Relaxed structures from a DFT study of BF3 adsorbed on α-quartz SiO2(0001) with 9.7 geminal silanols per nm²

They can include metastable forms and reference structures, such as a clean host or a free molecule. Learned potentials proposed many of the starting structures, and made any amorphous part.

A slab (BF3H28O84Si35), relaxed in r2SCAN+rVV10 with the first 56 atoms held:
151
Lattice="12.8783 0 0 -6.4392 11.153 0 0 0 26" pbc="T T F"
O 4.898 0.035 5
H 0.004 0.703 5.009
O 0.299 1.628 5
H 8.283 2.296 5.009
O 8.578 3.221 5
H 3.683 3.89 5.009
O 3.978 4.815 5
H -0.916 5.483 5.009
O -0.621 6.408 5
H 7.363 7.076 5.009
O 7.658 8.001 5
H 2.764 8.669 5.009
O 3.058 9.595 5
H -1.836 10.263 5.009
H 6.634 0.006 5.192
H 2.035 1.599 5.192
H 10.314 3.192 5.192
H 5.714 4.786 5.192
H 1.115 6.379 5.192
H -3.485 7.972 5.192
H 4.794 9.565 5.192
O 7.541 0.274 5.441
O 2.942 1.867 5.441
O -1.658 3.46 5.441
O 6.621 5.053 5.441
O 2.022 6.647 5.441
O -2.578 8.24 5.441
O 5.701 9.833 5.441
Si 4.106 0.968 6.098
Si -0.493 2.562 6.098
Si 7.786 4.155 6.098
Si 3.187 5.748 6.098
Si -1.413 7.341 6.098
Si 6.866 8.935 6.098
Si 2.267 10.528 6.098
O 9.677 0.513 6.697
O 5.077 2.107 6.697
O 0.478 3.7 6.697
O 8.757 5.293 6.697
O 4.157 6.887 6.697
O -0.442 8.48 6.697
O -5.042 10.073 6.697
O -0.869 1.538 7.291
O 7.41 3.131 7.291
O 2.81 4.724 7.291
O -1.789 6.317 7.291
O 6.49 7.911 7.291
O 1.891 9.504 7.291
O -2.709 11.097 7.291
Si 10.744 0.739 7.89
Si 6.144 2.333 7.89
Si 1.545 3.926 7.89
Si -3.054 5.519 7.89
Si 5.224 7.113 7.89
Si 0.625 8.706 7.89
Si -3.974 10.299 7.89
O 6.603 0.912 8.494
O 2.024 2.507 8.482
O 10.296 4.099 8.486
O 5.704 5.695 8.484
O 1.096 7.283 8.474
O -3.497 8.881 8.488
O 4.773 10.468 8.479
O 10.073 1.573 9.099
O 5.464 3.169 9.094
O 0.867 4.762 9.097
O 9.148 6.351 9.095
O 4.536 7.943 9.092
O -0.046 9.541 9.102
O -4.652 11.137 9.094
Si 1.757 1.479 9.699
Si 10.033 3.068 9.703
Si 5.428 4.663 9.696
Si 0.828 6.26 9.695
Si -3.77 7.844 9.697
Si 4.493 9.438 9.691
Si -0.09 11.034 9.712
O 4.903 0.073 10.412
O 0.31 1.7 10.381
O 8.578 3.267 10.378
O 3.975 4.88 10.366
O -0.621 6.478 10.373
O 7.645 8.044 10.352
O 3.044 9.647 10.368
O 7.502 0.132 10.819
O 2.905 1.713 10.813
O -1.702 3.309 10.82
O 6.569 4.89 10.818
O 1.975 6.51 10.806
O -2.639 8.079 10.828
O 5.636 9.669 10.811
Si 4.178 1.017 11.509
Si -0.396 2.642 11.49
Si 7.863 4.203 11.487
Si 3.271 5.826 11.473
Si -1.335 7.401 11.495
Si 6.933 8.979 11.458
Si 2.353 10.591 11.487
O -4.876 10.088 11.949
O 9.886 0.509 11.995
O 5.241 2.098 12.044
O 0.662 3.744 12.001
O 8.93 5.3 11.99
O 4.345 6.916 11.981
O -0.28 8.501 12.017
O 3.677 0.187 12.808
O -0.841 1.799 12.795
O 7.413 3.374 12.797
O 2.817 4.999 12.782
O -1.778 6.541 12.789
O 6.512 8.162 12.785
O 1.895 9.765 12.796
Si -3.925 10.32 13.232
Si 10.808 0.873 13.279
Si 6.171 2.477 13.319
Si 1.56 4.127 13.3
Si -3.024 5.635 13.279
Si 5.258 7.261 13.278
Si 0.648 8.865 13.299
O -3.149 9.068 13.867
O 5.166 10.769 13.945
O 6.926 1.238 14.032
O 2.281 2.887 14.049
O -2.275 4.38 13.97
O 5.991 6.01 13.989
O 1.397 7.618 14.004
H -3.568 8.225 14.144
H 10.195 3.525 14.206
H 5.583 5.143 14.191
H 0.98 6.758 14.212
H 4.749 9.911 14.176
H -5.996 10.89 14.169
H 6.513 0.378 14.251
H 8.926 1.527 14.318
O 9.881 1.718 14.322
O 5.261 3.398 14.316
H -0.329 4.818 14.284
O 0.623 5.024 14.294
H 7.988 6.338 14.316
O 8.943 6.522 14.309
H 3.395 7.992 14.298
O 4.35 8.182 14.279
O -0.252 9.775 14.316
O -5.014 10.96 14.342
H 4.311 3.191 14.351
H -1.2 9.568 14.365
H 1.84 2.436 14.794
B 1.831 0.21 15.849
F 3.196 0.287 15.769
F 1.232 1.45 16.026
F -5.1 10.407 16.659

A slab (BF3H28O84Si35), relaxed in r2SCAN+rVV10 with the first 56 atoms held:
151
Lattice="12.8783 0 0 -6.4392 11.153 0 0 0 26" pbc="T T F"
O 4.898 0.035 5
H 0.004 0.703 5.009
O 0.299 1.628 5
H 8.283 2.296 5.009
O 8.578 3.221 5
H 3.683 3.89 5.009
O 3.978 4.815 5
H -0.916 5.483 5.009
O -0.621 6.408 5
H 7.363 7.076 5.009
O 7.658 8.001 5
H 2.764 8.669 5.009
O 3.058 9.595 5
H -1.836 10.263 5.009
H 6.634 0.006 5.192
H 2.035 1.599 5.192
H 10.314 3.192 5.192
H 5.714 4.786 5.192
H 1.115 6.379 5.192
H -3.485 7.972 5.192
H 4.794 9.565 5.192
O 7.541 0.274 5.441
O 2.942 1.867 5.441
O -1.658 3.46 5.441
O 6.621 5.053 5.441
O 2.022 6.647 5.441
O -2.578 8.24 5.441
O 5.701 9.833 5.441
Si 4.106 0.968 6.098
Si -0.493 2.562 6.098
Si 7.786 4.155 6.098
Si 3.187 5.748 6.098
Si -1.413 7.341 6.098
Si 6.866 8.935 6.098
Si 2.267 10.528 6.098
O 9.677 0.513 6.697
O 5.077 2.107 6.697
O 0.478 3.7 6.697
O 8.757 5.293 6.697
O 4.157 6.887 6.697
O -0.442 8.48 6.697
O -5.042 10.073 6.697
O -0.869 1.538 7.291
O 7.41 3.131 7.291
O 2.81 4.724 7.291
O -1.789 6.317 7.291
O 6.49 7.911 7.291
O 1.891 9.504 7.291
O -2.709 11.097 7.291
Si 10.744 0.739 7.89
Si 6.144 2.333 7.89
Si 1.545 3.926 7.89
Si -3.054 5.519 7.89
Si 5.224 7.113 7.89
Si 0.625 8.706 7.89
Si -3.974 10.299 7.89
O 6.623 0.916 8.486
O 2.016 2.503 8.476
O 10.302 4.101 8.489
O 5.691 5.689 8.479
O 1.083 7.285 8.496
O -3.497 8.881 8.484
O 4.777 10.472 8.488
O 10.068 1.572 9.096
O 5.456 3.164 9.092
O 0.874 4.761 9.102
O 9.147 6.357 9.095
O 4.554 7.947 9.1
O -0.055 9.543 9.094
O -4.651 11.135 9.097
Si 1.749 1.479 9.697
Si 10.03 3.065 9.697
Si 5.413 4.658 9.691
Si 0.83 6.254 9.714
Si -3.762 7.852 9.701
Si 4.515 9.442 9.705
Si -0.091 11.036 9.698
O 4.897 0.099 10.371
O 0.3 1.696 10.376
O 8.566 3.264 10.354
O 3.965 4.868 10.371
O -0.615 6.443 10.416
O 7.671 8.072 10.385
O 3.061 9.64 10.382
O 7.49 0.109 10.819
O 2.897 1.729 10.807
O -1.717 3.298 10.828
O 6.558 4.891 10.809
O 1.983 6.505 10.82
O -2.612 8.085 10.813
O 5.66 9.682 10.821
Si 4.192 1.046 11.476
Si -0.414 2.621 11.497
Si 7.854 4.201 11.458
Si 3.273 5.811 11.489
Si -1.341 7.389 11.511
Si 6.964 9.015 11.493
Si 2.345 10.577 11.489
O 9.85 0.521 11.994
O 5.265 2.137 11.986
O 0.642 3.72 12.018
O 8.923 5.309 11.95
O 4.365 6.884 11.999
O -0.277 8.47 12.046
O -4.857 10.118 12.004
O 3.737 0.221 12.787
O -0.859 1.764 12.792
O 7.431 3.385 12.787
O 2.815 4.986 12.798
O -1.843 6.562 12.812
O 6.516 8.174 12.799
O 1.894 9.748 12.8
Si -3.007 5.542 13.235
Si 10.774 0.857 13.283
Si 6.178 2.484 13.281
Si 1.568 4.086 13.301
Si 5.287 7.248 13.283
Si 0.652 8.851 13.322
Si -3.961 10.501 13.304
O -2.231 4.29 13.871
O 6.085 5.991 13.948
O 6.914 1.234 13.991
O 2.316 2.84 14.008
O 1.404 7.614 14.039
O 5.085 10.755 13.974
H 10.227 3.447 14.149
O -3.24 9.261 14.054
H 6.506 0.367 14.193
H 1.899 1.98 14.216
H 5.669 5.132 14.18
H 7.8 6.109 14.17
H 4.676 9.9 14.21
H 0.589 0.039 14.289
O 1.541 0.245 14.298
H 8.907 1.559 14.319
O 9.863 1.744 14.312
H 4.317 3.215 14.303
O 5.271 3.405 14.284
O 0.666 4.996 14.314
O 8.78 6.181 14.343
H 0.99 6.753 14.254
H 3.406 7.902 14.323
O 4.361 8.093 14.326
H -1.21 9.57 14.349
O -0.259 9.776 14.315
H -0.283 4.79 14.361
H -3.681 8.818 14.804
F -2.331 6.655 15.777
B -3.697 6.583 15.852
F -4.292 7.824 16.03
F 8.685 5.627 16.659

A slab (BF3H28O84Si35), relaxed in r2SCAN+rVV10 with the first 56 atoms held:
151
Lattice="12.8783 0 0 -6.4392 11.153 0 0 0 26" pbc="T T F"
O 4.898 0.035 5
H 0.004 0.703 5.009
O 0.299 1.628 5
H 8.283 2.296 5.009
O 8.578 3.221 5
H 3.683 3.89 5.009
O 3.978 4.815 5
H -0.916 5.483 5.009
O -0.621 6.408 5
H 7.363 7.076 5.009
O 7.658 8.001 5
H 2.764 8.669 5.009
O 3.058 9.595 5
H -1.836 10.263 5.009
H 6.634 0.006 5.192
H 2.035 1.599 5.192
H 10.314 3.192 5.192
H 5.714 4.786 5.192
H 1.115 6.379 5.192
H -3.485 7.972 5.192
H 4.794 9.565 5.192
O 7.541 0.274 5.441
O 2.942 1.867 5.441
O -1.658 3.46 5.441
O 6.621 5.053 5.441
O 2.022 6.647 5.441
O -2.578 8.24 5.441
O 5.701 9.833 5.441
Si 4.106 0.968 6.098
Si -0.493 2.562 6.098
Si 7.786 4.155 6.098
Si 3.187 5.748 6.098
Si -1.413 7.341 6.098
Si 6.866 8.935 6.098
Si 2.267 10.528 6.098
O 9.677 0.513 6.697
O 5.077 2.107 6.697
O 0.478 3.7 6.697
O 8.757 5.293 6.697
O 4.157 6.887 6.697
O -0.442 8.48 6.697
O -5.042 10.073 6.697
O -0.869 1.538 7.291
O 7.41 3.131 7.291
O 2.81 4.724 7.291
O -1.789 6.317 7.291
O 6.49 7.911 7.291
O 1.891 9.504 7.291
O -2.709 11.097 7.291
Si 10.744 0.739 7.89
Si 6.144 2.333 7.89
Si 1.545 3.926 7.89
Si -3.054 5.519 7.89
Si 5.224 7.113 7.89
Si 0.625 8.706 7.89
Si -3.974 10.299 7.89
O 6.603 0.912 8.494
O 2.024 2.507 8.482
O 10.296 4.099 8.486
O 5.704 5.695 8.485
O 1.096 7.283 8.475
O -3.497 8.881 8.488
O 4.773 10.468 8.479
O 10.073 1.573 9.099
O 5.464 3.169 9.094
O 0.867 4.762 9.097
O 9.148 6.351 9.095
O 4.536 7.943 9.092
O -0.046 9.541 9.102
O -4.652 11.137 9.094
Si 1.757 1.479 9.699
Si 10.033 3.068 9.703
Si 5.428 4.663 9.696
Si 0.828 6.259 9.695
Si -3.769 7.844 9.697
Si 4.493 9.438 9.69
Si -0.09 11.034 9.713
O 4.904 0.073 10.413
O 0.311 1.7 10.38
O 8.578 3.267 10.378
O 3.975 4.879 10.366
O -0.621 6.477 10.374
O 7.645 8.043 10.352
O 3.044 9.647 10.368
O 7.502 0.132 10.819
O 2.905 1.713 10.812
O -1.702 3.309 10.82
O 6.569 4.889 10.818
O 1.976 6.509 10.806
O -2.638 8.078 10.828
O 5.636 9.669 10.81
Si 4.177 1.018 11.51
Si -0.396 2.643 11.49
Si 7.863 4.203 11.487
Si 3.271 5.826 11.473
Si -1.334 7.4 11.495
Si 6.933 8.979 11.457
Si 2.353 10.591 11.487
O -4.875 10.087 11.948
O 9.887 0.509 11.995
O 5.241 2.099 12.044
O 0.662 3.745 11.999
O 8.93 5.3 11.99
O 4.346 6.915 11.981
O -0.278 8.5 12.016
O 3.676 0.188 12.809
O -0.841 1.8 12.795
O 7.414 3.374 12.797
O 2.819 4.999 12.783
O -1.778 6.542 12.79
O 6.512 8.161 12.785
O 1.896 9.765 12.796
Si -3.926 10.321 13.233
Si 10.808 0.873 13.279
Si 6.173 2.476 13.319
Si 1.561 4.125 13.299
Si -3.024 5.635 13.28
Si 5.258 7.26 13.278
Si 0.649 8.865 13.299
O -3.151 9.069 13.869
O 5.166 10.768 13.942
O 6.927 1.236 14.031
O 2.278 2.882 14.045
O -2.275 4.38 13.97
O 5.992 6.009 13.988
O 1.398 7.618 14.005
H -3.571 8.225 14.144
H 6.514 0.377 14.249
H 10.196 3.525 14.206
H 5.584 5.142 14.19
H 0.981 6.758 14.213
H 4.75 9.909 14.175
H -5.999 10.89 14.165
H 8.927 1.525 14.318
O 9.882 1.717 14.323
O 5.263 3.396 14.318
H -0.328 4.817 14.284
O 0.624 5.022 14.294
H 7.988 6.337 14.317
O 8.943 6.523 14.309
H 3.396 7.992 14.298
O 4.351 8.182 14.279
O -0.253 9.775 14.313
O -5.018 10.962 14.34
H 4.313 3.189 14.352
H -1.201 9.569 14.36
H 1.835 2.439 14.794
B 1.824 0.212 15.848
F 3.188 0.287 15.772
F 1.227 1.453 16.024
F -5.111 10.41 16.657
